Relaxed crystal structures

Li2MnBr6 (P-31m), relaxed in r2SCAN+U:
{"group": "P-31m", "cell": {"a": 6.508, "c": 6.011}, "sites": [["Mn", "1a", 0, 0, 0], ["Li", "2d", "1/3", "2/3", 0.5], ["Br", "6k", 0.3249, 0, 0.2384]]}

LiMnBr4 (P21/c), relaxed in r2SCAN+U:
{"group": "P2_1/c", "cell": {"a": 7.347, "b": 6.168, "c": 7.605, "beta": 116.18}, "sites": [["Mn", "2a", 0, 0, 0], ["Li", "2d", 0.5, 0, 0.5], ["Br", "4e", 0.8391, 0.2457, 0.1589], ["Br", "4e", 0.3243, 0.1973, 0.1626]]}

LiMnBr4 (P21/c), relaxed in HSE06:
{"group": "P2_1/c", "cell": {"a": 7.345, "b": 6.232, "c": 7.65, "beta": 115.97}, "sites": [["Mn", "2a", 0, 0, 0], ["Li", "2d", 0.5, 0, 0.5], ["Br", "4e", 0.8407, 0.2409, 0.1519], ["Br", "4e", 0.3212, 0.1886, 0.1654]]}

LiMnBr4 (I-4), relaxed in r2SCAN+U:
{"group": "I-4", "cell": {"a": 6.831, "c": 8.083}, "sites": [["Mn", "2a", 0, 0, 0], ["Li", "2c", 0, 0.5, 0.25], ["Br", "8g", 0.2185, 0.2465, 0.1052]]}

MnBr2 (I-42d), relaxed in r2SCAN+U:
{"group": "I-42d", "cell": {"a": 5.921, "c": 11.336}, "sites": [["Mn", "4a", 0, 0, 0], ["Br", "8d", 0.2489, 0.25, 0.125]]}

Li2MnBr4 (I-4), relaxed in r2SCAN+U:
{"group": "I-4", "cell": {"a": 5.83, "c": 11.732}, "sites": [["Mn", "2a", 0, 0, 0], ["Li", "2b", 0, 0, 0.5], ["Li", "2c", 0, 0.5, 0.25], ["Br", "8g", 0.2501, 0.2486, 0.1258]]}

LiMnBr3 (R-3), relaxed in r2SCAN+U:
{"group": "R-3", "cell": {"a": 6.783, "c": 18.752}, "sites": [["Li", "6c", 0, 0, 0.3513], ["Mn", "6c", 0, 0, 0.1593], ["Br", "18f", 0.3204, 0.0084, 0.2491]]}

Li3MnBr5 (P1), relaxed in r2SCAN+U:
{"group": "P1", "cell": {"a": 7.157, "b": 7.198, "c": 5.86, "alpha": 65.91, "beta": 65.87, "gamma": 80.67}, "sites": [["Mn", "1a", 0, 0, 0], ["Li", "1a", 0.211, 0.5891, 0.6194], ["Li", "1a", 0.4116, 0.215, 0.1925], ["Li", "1a", 0.6097, 0.79, 0.7934], ["Br", "1a", 0.3048, 0.8998, 0.1536], ["Br", "1a", 0.5053, 0.5004, 0.7546], ["Br", "1a", 0.7074, 0.099, 0.3519], ["Br", "1a", 0.905, 0.6999, 0.9529], ["Br", "1a", 0.1069, 0.2986, 0.555]]}
